Relaxed structures: I4/mcm Mo5Si3(100) on I4/mmm MoSi2(001)

2 cells of Mo5Si3(100) on 9 of MoSi2(001), with [001] along [100]; the film is strained by −0.4% and −1.9% in the plane and +0.9% along its normal. The learned potential PET-MAD placed the film on the substrate, for up to three pairs of terminations. DFT then relaxed up to 6 Å on each side of the interface, with the rest of the substrate held and the rest of the film rigid, and the same atoms of each slab alone.

The interface (87 Mo and 90 Si atoms), relaxed in r2SCAN+rVV10:
177
Lattice="9.5937 0 0 0 9.5937 0 0 0 38.4" pbc="T T F"
Si 1.601 1.596 6.56
Si 4.799 1.596 6.56
Si 7.997 1.596 6.56
Si 1.601 4.794 6.56
Si 4.799 4.794 6.56
Si 7.997 4.794 6.56
Si 1.601 7.992 6.56
Si 4.799 7.992 6.56
Si 7.997 7.992 6.56
Mo 0 3.196 7.8
Mo 3.198 3.196 7.8
Mo 6.396 3.196 7.8
Mo 0 6.394 7.8
Mo 3.198 6.394 7.8
Mo 6.396 6.394 7.8
Mo 0 9.592 7.8
Mo 3.198 9.592 7.8
Mo 6.396 9.592 7.8
Si 1.599 1.598 9.056
Si 4.797 1.598 9.056
Si 7.995 1.598 9.056
Si 1.599 4.795 9.056
Si 4.797 4.795 9.056
Si 7.995 4.795 9.056
Si 1.599 7.993 9.056
Si 4.797 7.993 9.056
Si 7.995 7.993 9.056
Si 0 0 10.359
Si 3.198 0 10.359
Si 6.396 0 10.359
Si 0 3.198 10.359
Si 3.198 3.198 10.359
Si 6.396 3.198 10.359
Si 0 6.396 10.359
Si 3.198 6.396 10.359
Si 6.396 6.396 10.359
Mo 1.599 1.599 11.63
Mo 4.797 1.599 11.63
Mo 7.995 1.599 11.63
Mo 1.599 4.797 11.63
Mo 4.797 4.797 11.63
Mo 7.995 4.797 11.63
Mo 1.599 7.995 11.63
Mo 4.797 7.995 11.63
Mo 7.995 7.995 11.63
Si 3.19 0.024 12.939
Si 0.011 3.191 12.927
Si 3.193 3.187 12.927
Si 6.403 3.183 12.919
Si 0.005 6.403 12.931
Si 3.196 6.394 12.927
Si 6.406 6.413 12.917
Si 0.013 9.587 12.949
Si 6.4 9.586 12.906
Si 8.027 1.567 14.24
Si 1.608 4.783 14.247
Si 4.836 4.779 14.217
Si 7.99 4.818 14.235
Si 4.76 8.012 14.221
Si 1.569 1.605 14.343
Si 4.807 1.611 14.261
Si 1.623 8.002 14.287
Si 8.029 7.995 14.302
Mo 6.402 3.168 15.493
Mo 9.548 3.203 15.517
Mo 3.257 6.401 15.511
Mo 6.402 6.399 15.489
Mo 6.36 9.554 15.451
Mo 3.191 0.073 15.554
Mo 3.268 3.244 15.581
Mo 0.029 6.384 15.61
Mo 0.029 9.559 15.612
Si 7.822 1.212 16.716
Si 1.609 4.785 16.74
Si 4.886 4.78 16.732
Si 4.765 8.283 16.721
Si 7.962 4.839 16.757
Si 1.932 8.004 16.864
Si 5.013 1.744 17.077
Si 7.573 7.756 17.22
Si 0.422 1.788 17.498
Mo 2.748 2.631 18.135
Mo 7.675 2.863 18.305
Mo 0.248 6.883 18.279
Mo 5.16 6.679 18.354
Mo 6.332 9.592 18.73
Mo 1.558 9.537 18.838
Mo 3.927 9.539 18.89
Mo 8.722 9.554 18.958
Si 3.92 4.689 19.064
Si 6.343 4.718 19.098
Si 1.554 4.769 19.098
Si 8.774 4.829 19.137
Mo 5.125 2.501 19.725
Mo 2.736 6.968 19.747
Mo 7.534 6.98 19.808
Mo 0.381 2.622 19.891
Si 2.725 1.53 20.555
Si 7.516 1.547 20.559
Si 0.367 7.995 20.589
Si 5.171 8 20.552
Mo 2.756 3.94 21.23
Mo 7.547 3.986 21.244
Mo 5.126 5.531 21.228
Mo 0.363 5.581 21.245
Mo 2.756 8.824 21.645
Mo 0.355 0.678 21.682
Mo 5.156 0.69 21.669
Mo 7.514 8.84 21.683
Si 5.159 3.148 22.227
Si 2.752 6.36 22.224
Si 0.352 3.161 22.283
Si 7.534 6.37 22.255
Mo 2.755 2.101 23.098
Mo 7.546 2.103 23.096
Mo 0.353 7.425 23.108
Mo 5.142 7.414 23.095
Mo 1.55 4.761 23.866
Mo 3.948 4.761 23.866
Mo 6.347 4.761 23.866
Mo 8.745 4.761 23.866
Si 1.55 9.559 23.866
Si 3.948 9.559 23.866
Si 6.346 9.559 23.866
Si 8.745 9.559 23.866
Mo 0.352 2.117 24.62
Mo 5.149 2.117 24.62
Mo 2.747 7.406 24.617
Mo 7.544 7.406 24.617
Si 2.751 3.127 25.488
Si 7.548 3.127 25.488
Si 0.348 6.395 25.49
Si 5.145 6.395 25.49
Mo 2.751 0.689 26.049
Mo 7.548 0.689 26.049
Mo 0.348 8.834 26.045
Mo 5.145 8.834 26.045
Mo 0.353 4.037 26.546
Mo 5.15 4.037 26.546
Mo 2.746 5.486 26.545
Mo 7.543 5.486 26.545
Si 0.352 1.582 27.078
Si 5.149 1.582 27.078
Si 2.747 7.941 27.077
Si 7.544 7.941 27.077
Mo 2.751 2.592 27.975
Mo 7.548 2.592 27.975
Mo 0.351 6.933 27.977
Mo 5.147 6.933 27.977
Si 1.549 4.765 28.693
Si 3.947 4.763 28.692
Si 6.346 4.765 28.693
Si 8.743 4.763 28.692
Mo 1.55 9.559 28.721
Mo 3.949 9.559 28.721
Mo 6.347 9.559 28.721
Mo 8.746 9.559 28.721
Mo 0.353 2.607 29.429
Mo 5.15 2.607 29.429
Mo 2.751 6.919 29.428
Mo 7.548 6.919 29.428
Si 2.753 1.581 30.421
Si 7.55 1.581 30.421
Si 0.354 7.944 30.426
Si 5.151 7.944 30.426
Mo 2.75 4.052 30.812
Mo 7.546 4.052 30.812
Mo 0.348 5.472 30.816
Mo 5.145 5.472 30.816
Mo 0.356 0.754 31.228
Mo 5.152 0.754 31.228
Mo 2.749 8.772 31.227
Mo 7.546 8.772 31.227
Si 0.347 3.187 31.913
Si 5.144 3.187 31.913
Si 2.748 6.336 31.91
Si 7.544 6.336 31.91

The strained slab of I4/mcm Mo5Si3(100) alone (60 Mo and 36 Si atoms), relaxed in r2SCAN+rVV10:
96
Lattice="9.5937 0 0 0 9.5937 0 0 0 26.88" pbc="T T F"
Mo 3.1 2.465 6.776
Mo 7.897 2.465 6.776
Mo 0.701 6.871 6.776
Mo 5.498 6.871 6.776
Si 1.9 4.667 6.961
Si 4.299 4.668 6.961
Si 6.697 4.667 6.962
Si 9.096 4.668 6.961
Mo 1.9 9.464 7.346
Mo 4.299 9.465 7.345
Mo 6.697 9.464 7.345
Mo 9.096 9.465 7.345
Mo 0.701 2.485 7.949
Mo 5.498 2.485 7.949
Mo 3.099 6.85 7.948
Mo 7.896 6.85 7.948
Si 3.099 1.448 8.967
Si 7.896 1.448 8.967
Si 0.701 7.888 8.967
Si 5.498 7.888 8.968
Mo 3.1 3.98 9.291
Mo 7.897 3.98 9.292
Mo 0.701 5.355 9.291
Mo 5.498 5.355 9.291
Mo 0.701 0.66 9.936
Mo 5.498 0.66 9.936
Mo 3.099 8.676 9.936
Mo 7.896 8.676 9.936
Si 0.701 3.077 10.448
Si 5.498 3.077 10.448
Si 3.099 6.259 10.447
Si 7.896 6.259 10.447
Mo 3.1 2.048 11.34
Mo 7.897 2.048 11.34
Mo 0.7 7.288 11.34
Mo 5.497 7.288 11.34
Mo 1.9 4.668 12.08
Mo 4.299 4.668 12.08
Mo 6.697 4.668 12.08
Mo 9.096 4.668 12.08
Si 1.9 9.465 12.08
Si 4.298 9.465 12.08
Si 6.697 9.465 12.08
Si 9.095 9.465 12.08
Mo 0.702 2.023 12.834
Mo 5.499 2.023 12.834
Mo 3.098 7.313 12.831
Mo 7.895 7.313 12.831
Si 3.102 3.034 13.703
Si 7.899 3.034 13.703
Si 0.699 6.302 13.704
Si 5.496 6.302 13.704
Mo 3.102 0.595 14.263
Mo 7.899 0.595 14.263
Mo 0.699 8.74 14.259
Mo 5.496 8.74 14.259
Mo 0.704 3.943 14.761
Mo 5.501 3.943 14.761
Mo 3.097 5.393 14.759
Mo 7.894 5.393 14.759
Si 0.703 1.489 15.292
Si 5.5 1.489 15.292
Si 3.098 7.848 15.291
Si 7.894 7.848 15.291
Mo 3.101 2.499 16.19
Mo 7.898 2.499 16.19
Mo 0.701 6.84 16.192
Mo 5.498 6.84 16.192
Si 1.9 4.672 16.907
Si 4.297 4.67 16.906
Si 6.697 4.672 16.907
Si 9.094 4.67 16.906
Mo 1.901 9.466 16.935
Mo 4.3 9.466 16.935
Mo 6.697 9.466 16.935
Mo 9.097 9.466 16.935
Mo 0.704 2.514 17.643
Mo 5.5 2.514 17.643
Mo 3.101 6.826 17.642
Mo 7.898 6.826 17.642
Si 3.104 1.488 18.635
Si 7.901 1.488 18.635
Si 0.704 7.851 18.64
Si 5.501 7.851 18.64
Mo 3.1 3.959 19.026
Mo 7.897 3.959 19.026
Mo 0.699 5.379 19.03
Mo 5.496 5.379 19.03
Mo 0.706 0.661 19.442
Mo 5.503 0.661 19.442
Mo 3.1 8.679 19.441
Mo 7.897 8.679 19.441
Si 0.698 3.093 20.127
Si 5.495 3.093 20.127
Si 3.098 6.243 20.124
Si 7.895 6.243 20.124

The interface (87 Mo and 90 Si atoms), relaxed in r2SCAN+rVV10:
177
Lattice="9.5937 0 0 0 9.5937 0 0 0 38.4" pbc="T T F"
Si 1.601 1.596 6.771
Si 4.799 1.596 6.771
Si 7.997 1.596 6.771
Si 1.601 4.794 6.771
Si 4.799 4.794 6.771
Si 7.997 4.794 6.771
Si 1.601 7.992 6.771
Si 4.799 7.992 6.771
Si 7.997 7.992 6.771
Mo 0 3.196 8.011
Mo 3.198 3.196 8.011
Mo 6.396 3.196 8.011
Mo 0 6.394 8.011
Mo 3.198 6.394 8.011
Mo 6.396 6.394 8.011
Mo 0 9.592 8.011
Mo 3.198 9.592 8.011
Mo 6.396 9.592 8.011
Si 1.599 1.598 9.267
Si 4.797 1.598 9.267
Si 7.995 1.598 9.267
Si 1.599 4.795 9.267
Si 4.797 4.795 9.267
Si 7.995 4.795 9.267
Si 1.599 7.993 9.267
Si 4.797 7.993 9.267
Si 7.995 7.993 9.267
Si 0 0 10.571
Si 3.198 0 10.571
Si 6.396 0 10.571
Si 0 3.198 10.571
Si 3.198 3.198 10.571
Si 6.396 3.198 10.571
Si 0 6.396 10.571
Si 3.198 6.396 10.571
Si 6.396 6.396 10.571
Mo 1.599 1.599 11.842
Mo 4.797 1.599 11.842
Mo 7.995 1.599 11.842
Mo 1.599 4.797 11.842
Mo 4.797 4.797 11.842
Mo 7.995 4.797 11.842
Mo 1.599 7.995 11.842
Mo 4.797 7.995 11.842
Mo 7.995 7.995 11.842
Si 3.194 0 13.133
Si 6.399 0 13.133
Si 0 3.206 13.11
Si 3.191 3.192 13.14
Si 6.403 3.192 13.14
Si 0 6.392 13.115
Si 3.197 6.408 13.147
Si 6.397 6.407 13.147
Si 0.001 9.585 13.136
Si 1.593 1.614 14.445
Si 8.001 1.614 14.445
Si 4.795 4.795 14.42
Si 4.796 1.589 14.478
Si 1.616 4.811 14.456
Si 7.978 4.81 14.453
Si 1.611 7.977 14.475
Si 4.796 8.027 14.509
Si 7.985 7.979 14.471
Mo 9.592 3.236 15.639
Mo 0.001 6.367 15.654
Mo 3.187 0.036 15.763
Mo 6.409 0.038 15.766
Mo 3.185 3.173 15.782
Mo 6.41 3.171 15.777
Mo 6.413 6.418 15.842
Mo 9.592 9.543 15.762
Mo 3.182 6.415 15.864
Si 4.811 4.725 16.764
Si 1.343 1.64 16.971
Si 8.255 1.645 16.976
Si 1.599 4.68 17.039
Si 7.985 4.699 17.034
Si 8.104 7.925 17.049
Si 4.791 1.681 17.111
Si 1.482 7.941 17.053
Si 4.804 8.255 17.061
Si 0.008 6.183 18.262
Si 2.94 9.424 18.336
Si 6.661 9.408 18.341
Si 4.694 6.269 18.396
Mo 9.576 3.692 18.784
Mo 7.05 2.242 18.945
Mo 4.786 3.628 18.911
Mo 2.513 2.254 18.954
Mo 2.285 7.079 19.337
Mo 7.272 7.062 19.345
Mo 9.557 8.48 19.409
Mo 4.792 8.395 19.593
Si 9.581 1.336 19.803
Si 2.377 4.615 19.844
Si 7.184 4.603 19.843
Si 4.78 1.251 19.938
Mo 9.579 5.577 20.744
Mo 2.373 0.266 20.772
Mo 7.187 0.271 20.782
Mo 4.777 5.584 20.815
Mo 1.182 2.941 21.517
Mo 8.38 2.939 21.516
Mo 3.58 2.946 21.582
Mo 5.981 2.946 21.581
Si 1.172 7.719 21.553
Si 3.549 7.697 21.592
Si 6.011 7.693 21.597
Si 8.386 7.718 21.557
Mo 4.782 0.274 22.314
Mo 9.578 0.285 22.267
Mo 2.361 5.556 22.286
Mo 7.198 5.554 22.284
Si 2.372 1.304 23.159
Si 7.193 1.306 23.162
Si 9.576 4.548 23.156
Si 4.779 4.563 23.182
Mo 4.778 6.996 23.727
Mo 9.575 6.996 23.727
Mo 2.384 8.445 23.731
Mo 7.181 8.445 23.731
Mo 4.783 2.199 24.228
Mo 9.58 2.199 24.228
Mo 2.379 3.648 24.227
Mo 7.176 3.648 24.227
Si 2.38 6.087 24.786
Si 7.177 6.087 24.786
Si 4.782 9.353 24.785
Si 9.579 9.353 24.785
Mo 2.382 0.774 25.654
Mo 7.179 0.774 25.654
Mo 4.78 5.074 25.657
Mo 9.577 5.074 25.657
Si 1.183 2.924 26.409
Si 3.581 2.924 26.409
Si 5.979 2.924 26.409
Si 8.378 2.924 26.409
Mo 1.183 7.721 26.409
Mo 3.581 7.72 26.409
Mo 5.98 7.721 26.409
Mo 8.378 7.72 26.409
Mo 4.78 0.763 27.123
Mo 9.577 0.763 27.123
Mo 2.383 5.085 27.125
Mo 7.179 5.085 27.125
Si 4.783 6.108 28.058
Si 9.58 6.108 28.058
Si 2.383 9.335 28.059
Si 7.179 9.335 28.059
Mo 2.382 2.18 28.548
Mo 7.179 2.18 28.548
Mo 4.783 3.671 28.549
Mo 9.579 3.671 28.549
Mo 2.387 7.05 29.16
Mo 7.184 7.05 29.16
Mo 4.784 8.391 29.162
Mo 9.581 8.391 29.162
Si 4.78 1.308 29.516
Si 9.577 1.308 29.516
Si 2.383 4.542 29.517
Si 7.18 4.542 29.517
Mo 2.382 0.279 30.558
Mo 7.179 0.279 30.558
Mo 4.785 5.565 30.558
Mo 9.582 5.565 30.558
Mo 1.184 2.929 31.092
Mo 3.581 2.918 31.094
Mo 5.981 2.929 31.092
Mo 8.378 2.918 31.094
Si 1.187 7.712 31.471
Si 3.584 7.724 31.471
Si 5.984 7.712 31.471
Si 8.381 7.724 31.471
Mo 0.003 0.368 31.734
Mo 4.8 0.368 31.734
Mo 2.4 5.476 31.736
Mo 7.197 5.476 31.736

The strained slab of I4/mcm Mo5Si3(100) alone (60 Mo and 36 Si atoms), relaxed in r2SCAN+rVV10:
96
Lattice="9.5937 0 0 0 9.5937 0 0 0 26.88" pbc="T T F"
Si 4.79 6.271 6.719
Si 9.588 6.271 6.719
Si 2.388 9.285 6.72
Si 7.182 9.284 6.72
Mo 2.392 2.113 7.418
Mo 7.187 2.112 7.418
Mo 4.788 3.85 7.418
Mo 9.585 3.85 7.418
Mo 2.391 7.017 7.842
Mo 7.189 7.017 7.842
Mo 4.788 8.539 7.841
Mo 9.584 8.54 7.841
Si 4.789 1.413 8.257
Si 9.586 1.413 8.257
Si 2.389 4.549 8.257
Si 7.187 4.549 8.257
Mo 2.392 0.34 9.197
Mo 7.187 0.34 9.197
Mo 4.788 5.622 9.197
Mo 9.585 5.623 9.197
Mo 1.191 2.981 9.971
Mo 3.59 2.982 9.971
Mo 5.988 2.981 9.971
Mo 8.386 2.981 9.971
Si 1.191 7.779 9.953
Si 3.589 7.778 9.953
Si 5.988 7.778 9.953
Si 8.386 7.779 9.953
Mo 4.79 0.333 10.691
Mo 9.587 0.333 10.691
Mo 2.389 5.63 10.691
Mo 7.186 5.63 10.691
Si 2.392 1.355 11.579
Si 7.189 1.355 11.579
Si 4.788 4.607 11.579
Si 9.584 4.607 11.579
Mo 4.787 7.053 12.121
Mo 9.583 7.053 12.121
Mo 2.393 8.502 12.125
Mo 7.189 8.502 12.125
Mo 4.791 2.256 12.622
Mo 9.588 2.256 12.622
Mo 2.388 3.705 12.621
Mo 7.184 3.705 12.621
Si 2.388 6.144 13.18
Si 7.185 6.144 13.18
Si 4.79 9.41 13.179
Si 9.587 9.41 13.179
Mo 2.39 0.831 14.048
Mo 7.187 0.831 14.048
Mo 4.788 5.131 14.051
Mo 9.585 5.131 14.051
Si 1.191 2.981 14.803
Si 3.589 2.981 14.803
Si 5.988 2.981 14.803
Si 8.386 2.981 14.803
Mo 1.191 7.778 14.803
Mo 3.589 7.777 14.803
Mo 5.988 7.778 14.803
Mo 8.386 7.777 14.803
Mo 4.788 0.82 15.517
Mo 9.585 0.82 15.517
Mo 2.391 5.142 15.519
Mo 7.188 5.142 15.519
Si 4.791 6.165 16.453
Si 9.588 6.165 16.453
Si 2.391 9.392 16.453
Si 7.188 9.392 16.453
Mo 2.39 2.237 16.942
Mo 7.187 2.237 16.942
Mo 4.791 3.728 16.943
Mo 9.588 3.728 16.943
Mo 2.396 7.106 17.554
Mo 7.192 7.106 17.554
Mo 4.793 8.448 17.556
Mo 9.589 8.448 17.556
Si 4.789 1.365 17.91
Si 9.585 1.365 17.91
Si 2.392 4.599 17.911
Si 7.188 4.599 17.911
Mo 2.39 0.336 18.952
Mo 7.187 0.336 18.952
Mo 4.793 5.622 18.952
Mo 9.59 5.622 18.952
Mo 1.192 2.986 19.486
Mo 3.59 2.975 19.488
Mo 5.989 2.986 19.486
Mo 8.386 2.975 19.488
Si 1.196 7.769 19.865
Si 3.592 7.782 19.866
Si 5.992 7.769 19.865
Si 8.389 7.782 19.866
Mo 0.011 0.425 20.128
Mo 4.808 0.425 20.128
Mo 2.408 5.533 20.13
Mo 7.205 5.533 20.13

The interface (87 Mo and 90 Si atoms), relaxed in r2SCAN+rVV10:
177
Lattice="9.5937 0 0 0 9.5937 0 0 0 40.32" pbc="T T F"
Si 1.601 1.596 7.07
Si 4.799 1.596 7.07
Si 7.997 1.596 7.07
Si 1.601 4.794 7.07
Si 4.799 4.794 7.07
Si 7.997 4.794 7.07
Si 1.601 7.992 7.07
Si 4.799 7.992 7.07
Si 7.997 7.992 7.07
Mo 0 3.196 8.31
Mo 3.198 3.196 8.31
Mo 6.396 3.196 8.31
Mo 0 6.394 8.31
Mo 3.198 6.394 8.31
Mo 6.396 6.394 8.31
Mo 0 9.592 8.31
Mo 3.198 9.592 8.31
Mo 6.396 9.592 8.31
Si 1.599 1.598 9.566
Si 4.797 1.598 9.566
Si 7.995 1.598 9.566
Si 1.599 4.795 9.566
Si 4.797 4.795 9.566
Si 7.995 4.795 9.566
Si 1.599 7.993 9.566
Si 4.797 7.993 9.566
Si 7.995 7.993 9.566
Si 0 0 10.869
Si 3.198 0 10.869
Si 6.396 0 10.869
Si 0 3.198 10.869
Si 3.198 3.198 10.869
Si 6.396 3.198 10.869
Si 0 6.396 10.869
Si 3.198 6.396 10.869
Si 6.396 6.396 10.869
Mo 1.599 1.599 12.141
Mo 4.797 1.599 12.141
Mo 7.995 1.599 12.141
Mo 1.599 4.797 12.141
Mo 4.797 4.797 12.141
Mo 7.995 4.797 12.141
Mo 1.599 7.995 12.141
Mo 4.797 7.995 12.141
Mo 7.995 7.995 12.141
Si 3.198 3.172 13.408
Si 6.404 3.174 13.428
Si 9.586 3.174 13.428
Si 3.198 6.416 13.395
Si 6.418 0.001 13.466
Si 9.571 0.001 13.467
Si 6.405 6.423 13.461
Si 9.584 6.423 13.461
Si 3.198 9.589 13.452
Si 1.571 4.787 14.662
Si 4.824 4.787 14.662
Si 1.577 1.545 14.778
Si 4.819 1.545 14.777
Si 7.995 1.596 14.819
Si 7.995 4.829 14.771
Si 1.562 8.057 14.79
Si 4.833 8.056 14.79
Si 7.995 8.019 14.886
Mo 3.198 3.077 15.911
Mo 3.197 6.481 15.91
Mo 0.05 3.202 15.986
Mo 6.346 3.202 15.986
Mo 0.027 0.025 16.141
Mo 3.199 0.044 16.066
Mo 6.368 0.025 16.141
Mo 0.005 6.372 16.119
Mo 6.391 6.372 16.118
Si 1.903 4.774 17.003
Si 4.492 4.776 17.003
Si 7.994 4.466 17.247
Si 1.718 7.996 17.382
Si 4.679 7.994 17.381
Si 7.994 1.71 17.453
Si 7.994 8.182 17.463
Si 1.415 1.975 17.762
Si 4.981 1.97 17.76
Mo 0.549 4.549 18.829
Mo 5.843 4.548 18.83
Mo 3.195 6.154 18.829
Mo 7.993 6.19 18.862
Si 7.993 3.15 19.545
Si 3.196 3.621 19.534
Si 0.802 7.009 19.589
Si 5.589 7.009 19.588
Mo 0.846 2.571 20.473
Mo 5.546 2.571 20.473
Mo 3.195 7.89 20.622
Mo 7.993 7.938 20.588
Si 2.004 0.451 21.053
Si 4.388 0.451 21.052
Si 6.787 0.476 21.052
Si 9.199 0.476 21.053
Mo 6.809 5.225 21.29
Mo 9.176 5.225 21.291
Mo 1.984 5.272 21.254
Mo 4.407 5.272 21.254
Mo 3.196 2.604 21.932
Mo 7.993 2.578 22.01
Mo 0.791 7.92 21.985
Mo 5.6 7.92 21.985
Si 0.809 3.615 22.86
Si 5.583 3.615 22.86
Si 3.196 6.845 22.91
Si 7.992 6.863 22.908
Mo 0.799 1.161 23.363
Mo 5.592 1.161 23.362
Mo 3.196 9.332 23.371
Mo 7.992 9.329 23.381
Mo 3.196 4.46 23.902
Mo 7.993 4.485 23.927
Mo 0.8 5.999 23.911
Mo 5.591 5.998 23.911
Si 3.196 2.046 24.45
Si 7.993 2.05 24.473
Si 0.796 8.441 24.467
Si 5.595 8.441 24.466
Mo 0.797 3.098 25.33
Mo 5.594 3.098 25.33
Mo 3.195 7.398 25.333
Mo 7.992 7.398 25.333
Mo 1.996 0.451 26.085
Mo 4.395 0.451 26.085
Mo 6.793 0.451 26.085
Mo 9.192 0.451 26.085
Si 1.996 5.248 26.084
Si 4.395 5.248 26.085
Si 6.793 5.248 26.084
Si 9.191 5.248 26.085
Mo 3.194 3.096 26.836
Mo 7.991 3.096 26.836
Mo 0.798 7.4 26.838
Mo 5.595 7.4 26.838
Si 0.795 2.085 27.708
Si 5.592 2.085 27.708
Si 3.198 8.411 27.707
Si 7.995 8.411 27.707
Mo 0.798 4.505 28.243
Mo 5.595 4.505 28.243
Mo 3.198 5.992 28.244
Mo 7.995 5.992 28.244
Mo 3.194 1.126 28.804
Mo 7.991 1.126 28.804
Mo 0.8 9.37 28.807
Mo 5.597 9.37 28.807
Si 3.196 3.617 29.256
Si 7.993 3.617 29.256
Si 0.8 6.882 29.257
Si 5.597 6.882 29.257
Mo 0.796 2.592 30.205
Mo 5.593 2.592 30.205
Mo 3.197 7.911 30.206
Mo 7.994 7.911 30.206
Mo 4.396 5.25 30.889
Mo 9.193 5.25 30.889
Mo 1.998 5.251 30.89
Mo 6.795 5.251 30.89
Si 1.996 0.454 31.138
Si 4.393 0.452 31.135
Si 6.793 0.454 31.138
Si 9.19 0.452 31.135
Mo 3.199 2.67 31.599
Mo 7.996 2.67 31.599
Mo 0.801 7.831 31.601
Mo 5.598 7.831 31.601
Si 0.803 3.514 32.621
Si 5.6 3.514 32.621
Si 3.201 6.985 32.624
Si 7.998 6.985 32.624
Mo 3.197 4.571 33.27
Mo 7.994 4.571 33.27
Mo 0.799 5.923 33.269
Mo 5.595 5.923 33.269

The strained slab of I4/mcm Mo5Si3(100) alone (60 Mo and 36 Si atoms), relaxed in r2SCAN+rVV10:
96
Lattice="9.5937 0 0 0 9.5937 0 0 0 28" pbc="T T F"
Mo 0.789 4.543 6.831
Mo 5.586 4.543 6.831
Mo 3.188 6.02 6.832
Mo 7.985 6.02 6.832
Si 3.188 3.504 7.402
Si 7.985 3.504 7.402
Si 0.79 7.059 7.403
Si 5.587 7.059 7.402
Mo 0.79 2.704 8.495
Mo 5.587 2.704 8.495
Mo 3.188 7.86 8.495
Mo 7.985 7.86 8.495
Si 1.989 0.485 8.932
Si 4.388 0.485 8.932
Si 6.786 0.485 8.932
Si 9.184 0.485 8.932
Mo 1.989 5.282 9.168
Mo 4.388 5.282 9.168
Mo 6.786 5.282 9.168
Mo 9.184 5.282 9.168
Mo 3.189 2.622 9.873
Mo 7.985 2.622 9.873
Mo 0.79 7.941 9.873
Mo 5.587 7.941 9.873
Si 0.79 3.678 10.813
Si 5.587 3.678 10.813
Si 3.188 6.885 10.814
Si 7.985 6.885 10.814
Mo 0.79 1.198 11.27
Mo 5.587 1.198 11.27
Mo 3.188 9.365 11.27
Mo 7.985 9.365 11.27
Mo 3.188 4.519 11.829
Mo 7.985 4.519 11.829
Mo 0.79 6.044 11.829
Mo 5.587 6.044 11.829
Si 3.188 2.082 12.371
Si 7.985 2.082 12.371
Si 0.79 8.479 12.372
Si 5.587 8.479 12.372
Mo 0.79 3.131 13.245
Mo 5.587 3.131 13.245
Mo 3.188 7.431 13.248
Mo 7.985 7.431 13.248
Mo 1.989 0.484 14
Mo 4.388 0.484 14
Mo 6.786 0.484 14
Mo 9.184 0.484 14
Si 1.989 5.281 13.999
Si 4.387 5.281 14
Si 6.786 5.281 13.999
Si 9.184 5.281 14
Mo 3.187 3.129 14.751
Mo 7.984 3.129 14.751
Mo 0.791 7.433 14.754
Mo 5.588 7.433 14.754
Si 0.788 2.118 15.624
Si 5.585 2.118 15.624
Si 3.19 8.444 15.622
Si 7.987 8.444 15.622
Mo 0.79 4.538 16.158
Mo 5.587 4.538 16.158
Mo 3.191 6.025 16.159
Mo 7.988 6.025 16.159
Mo 3.187 1.159 16.719
Mo 7.984 1.159 16.719
Mo 0.793 9.403 16.723
Mo 5.59 9.403 16.723
Si 3.189 3.65 17.171
Si 7.986 3.65 17.171
Si 0.793 6.915 17.172
Si 5.589 6.915 17.172
Mo 0.789 2.625 18.12
Mo 5.586 2.625 18.12
Mo 3.189 7.944 18.121
Mo 7.986 7.944 18.121
Mo 1.991 5.284 18.805
Mo 4.389 5.283 18.805
Mo 6.787 5.284 18.805
Mo 9.186 5.283 18.805
Si 4.386 0.485 19.05
Si 9.183 0.485 19.05
Si 1.989 0.487 19.053
Si 6.786 0.487 19.053
Mo 3.192 2.703 19.514
Mo 7.989 2.703 19.514
Mo 0.794 7.864 19.516
Mo 5.591 7.864 19.516
Si 0.796 3.548 20.536
Si 5.593 3.548 20.536
Si 3.194 7.018 20.54
Si 7.991 7.018 20.54
Mo 3.189 4.604 21.185
Mo 7.986 4.604 21.185
Mo 0.791 5.957 21.184
Mo 5.588 5.957 21.184
